Relaxed structures: P63/mmc Zn(0001) on P-4m2 CdZnTe2(100) [zincblende (110)]

10 cells of Zn(0001) on 2 of CdZnTe2(100), with [1-100] along [010]; the film is strained by −2.7% and −2.9% in the plane and +6.0% along its normal. The learned potential PET-MAD placed the film on the substrate, for up to three pairs of terminations. DFT then relaxed up to 6 Å on each side of the interface, with the rest of the substrate held and the rest of the film rigid, and the same atoms of each slab alone.

The interface (Cd10Te20Zn60), relaxed in r2SCAN+rVV10:
90
Lattice="4.4305 0 0 0 12.7613 0 0 0 46.08" pbc="T T F"
Te 4.429 1.645 6.576
Te 4.429 8.025 6.576
Zn 2.212 2.778 7.365
Zn 2.212 9.159 7.365
Cd 0.002 0.088 8.92
Cd 0.002 6.468 8.92
Te 2.215 4.718 9.089
Te 2.215 11.098 9.089
Te 0 1.727 11.244
Zn 2.215 3.19 11.244
Te 0 8.108 11.244
Zn 2.215 9.571 11.244
Cd 0 0 13.46
Te 2.215 4.653 13.46
Cd 0 6.381 13.46
Te 2.215 11.034 13.46
Te 0 1.727 15.675
Zn 2.215 3.19 15.675
Te 0 8.108 15.675
Zn 2.215 9.571 15.675
Cd 0 0 17.89
Te 2.215 4.653 17.89
Cd 0 6.381 17.89
Te 2.215 11.034 17.89
Te 0 1.727 20.105
Zn 2.215 3.19 20.105
Te 0 8.108 20.105
Zn 2.215 9.571 20.105
Te 2.209 11.147 22.22
Te 2.213 4.639 22.296
Cd 4.43 6.364 22.333
Cd 4.425 0.101 22.407
Zn 2.175 9.616 24.323
Zn 2.187 3.176 24.5
Te 4.396 8.189 24.47
Te 4.407 1.723 24.721
Te 2.217 4.935 26.461
Te 2.231 10.963 26.575
Cd 0.011 6.707 26.858
Cd 0.051 12.74 26.992
Zn 1.632 9.602 28.902
Zn 1.63 4.392 29.034
Zn 3.836 8.3 29.203
Zn 1.632 7.073 29.363
Zn 1.602 1.898 29.483
Zn 3.795 0.629 29.591
Zn 3.829 3.178 29.554
Zn 3.877 5.708 29.552
Zn 1.589 12.095 29.641
Zn 3.84 10.761 29.706
Zn 2.255 5.707 31.632
Zn 0.098 1.92 31.932
Zn 0.067 7.021 31.888
Zn 2.28 10.805 31.941
Zn 2.31 0.636 32.039
Zn 2.287 8.266 31.973
Zn 2.29 3.204 32.099
Zn 0.088 12.108 32.092
Zn 0.069 4.488 32.182
Zn 0.074 9.53 32.168
Zn 3.768 0.629 34.563
Zn 1.553 1.905 34.563
Zn 3.768 3.181 34.563
Zn 1.553 4.457 34.563
Zn 3.768 5.734 34.563
Zn 1.553 7.01 34.563
Zn 3.768 8.286 34.563
Zn 1.553 9.562 34.563
Zn 3.768 10.838 34.563
Zn 1.553 12.114 34.563
Zn 2.292 0.624 37.065
Zn 0.077 1.9 37.065
Zn 2.292 3.176 37.065
Zn 0.077 4.452 37.065
Zn 2.292 5.728 37.065
Zn 0.077 7.004 37.065
Zn 2.292 8.28 37.065
Zn 0.077 9.556 37.065
Zn 2.292 10.833 37.065
Zn 0.077 12.109 37.065
Zn 3.769 0.628 39.569
Zn 1.554 1.904 39.569
Zn 3.769 3.18 39.569
Zn 1.554 4.456 39.569
Zn 3.769 5.732 39.569
Zn 1.554 7.008 39.569
Zn 3.769 8.284 39.569
Zn 1.554 9.56 39.569
Zn 3.769 10.837 39.569
Zn 1.554 12.113 39.569

The strained slab of P63/mmc Zn(0001) alone (Zn50), relaxed in r2SCAN+rVV10:
50
Lattice="4.4305 0 0 0 12.7613 0 0 0 23.04" pbc="T T F"
Zn 3.737 0.59 6.498
Zn 1.523 1.867 6.49
Zn 3.738 3.143 6.495
Zn 1.523 4.418 6.492
Zn 3.738 5.695 6.493
Zn 1.523 6.971 6.49
Zn 3.738 8.247 6.488
Zn 1.523 9.524 6.487
Zn 3.738 10.799 6.492
Zn 1.523 12.076 6.488
Zn 2.275 0.594 9.014
Zn 0.06 1.871 8.995
Zn 2.275 3.147 9.013
Zn 0.06 4.423 9.007
Zn 2.275 5.7 9.001
Zn 0.06 6.976 9.008
Zn 2.275 8.252 9.006
Zn 0.06 9.527 8.999
Zn 2.275 10.804 9.007
Zn 0.06 12.079 9.004
Zn 3.74 0.599 11.5
Zn 1.525 1.875 11.5
Zn 3.74 3.151 11.5
Zn 1.525 4.428 11.5
Zn 3.74 5.704 11.5
Zn 1.525 6.98 11.5
Zn 3.74 8.256 11.5
Zn 1.525 9.532 11.5
Zn 3.74 10.808 11.5
Zn 1.525 12.084 11.5
Zn 2.264 0.594 14.002
Zn 0.049 1.87 14.002
Zn 2.264 3.146 14.002
Zn 0.049 4.422 14.002
Zn 2.264 5.698 14.002
Zn 0.049 6.974 14.002
Zn 2.264 8.251 14.002
Zn 0.049 9.527 14.002
Zn 2.264 10.803 14.002
Zn 0.049 12.079 14.002
Zn 3.741 0.598 16.506
Zn 1.526 1.874 16.506
Zn 3.741 3.15 16.506
Zn 1.526 4.426 16.506
Zn 3.741 5.702 16.506
Zn 1.526 6.979 16.506
Zn 3.741 8.255 16.506
Zn 1.526 9.531 16.506
Zn 3.741 10.807 16.506
Zn 1.526 12.083 16.506

The interface (Cd10Te20Zn60), relaxed in r2SCAN+rVV10:
90
Lattice="4.4305 0 0 0 12.7613 0 0 0 46.08" pbc="T T F"
Te 2.211 4.465 6.663
Te 2.211 10.846 6.663
Cd 4.427 5.92 7.382
Cd 4.427 12.3 7.382
Te 4.428 1.747 9.028
Zn 2.213 3.23 8.969
Te 4.428 8.128 9.028
Zn 2.213 9.61 8.969
Cd 0 0 11.232
Te 2.215 4.653 11.232
Cd 0 6.381 11.232
Te 2.215 11.034 11.232
Te 0 1.727 13.447
Zn 2.215 3.19 13.447
Te 0 8.108 13.447
Zn 2.215 9.571 13.447
Cd 0 0 15.663
Te 2.215 4.653 15.663
Cd 0 6.381 15.663
Te 2.215 11.034 15.663
Te 0 1.727 17.878
Zn 2.215 3.19 17.878
Te 0 8.108 17.878
Zn 2.215 9.571 17.878
Cd 0 0 20.093
Te 2.215 4.653 20.093
Cd 0 6.381 20.093
Te 2.215 11.034 20.093
Te 0 1.808 22.236
Te 4.424 8.062 22.317
Zn 2.208 9.522 22.289
Zn 2.217 3.252 22.354
Cd 4.38 12.711 24.277
Te 2.171 11.063 24.444
Cd 4.414 6.298 24.519
Te 2.201 4.595 24.659
Te 4.428 8.282 26.524
Te 4.428 1.529 26.594
Zn 2.222 9.797 26.806
Zn 2.237 3.038 26.89
Zn 3.883 0.093 28.895
Zn 1.651 11.542 28.872
Zn 3.849 7.661 29.07
Zn 3.856 10.346 29.211
Zn 1.6 3.904 29.29
Zn 3.805 2.643 29.404
Zn 3.833 5.175 29.466
Zn 1.624 6.444 29.503
Zn 1.667 8.998 29.455
Zn 1.678 1.233 29.628
Zn 0.005 8.989 31.492
Zn 4.422 1.284 31.622
Zn 2.279 5.153 31.826
Zn 2.237 10.289 31.821
Zn 0.06 3.868 31.924
Zn 2.254 2.599 32.011
Zn 0.052 6.467 31.999
Zn 0.019 11.523 31.969
Zn 2.228 0.038 32.113
Zn 2.262 7.747 32.104
Zn 3.737 0.055 34.477
Zn 1.521 1.331 34.477
Zn 3.737 2.607 34.477
Zn 1.521 3.883 34.477
Zn 3.737 5.159 34.477
Zn 1.521 6.435 34.477
Zn 3.737 7.712 34.477
Zn 1.521 8.988 34.477
Zn 3.737 10.264 34.477
Zn 1.521 11.54 34.477
Zn 2.261 0.05 36.979
Zn 0.045 1.326 36.979
Zn 2.261 2.602 36.979
Zn 0.045 3.878 36.979
Zn 2.261 5.154 36.979
Zn 0.045 6.43 36.979
Zn 2.261 7.706 36.979
Zn 0.045 8.982 36.979
Zn 2.261 10.258 36.979
Zn 0.045 11.535 36.979
Zn 3.738 0.054 39.483
Zn 1.522 1.33 39.483
Zn 3.738 2.606 39.483
Zn 1.522 3.882 39.483
Zn 3.738 5.158 39.483
Zn 1.522 6.434 39.483
Zn 3.738 7.71 39.483
Zn 1.522 8.986 39.483
Zn 3.738 10.263 39.483
Zn 1.522 11.539 39.483
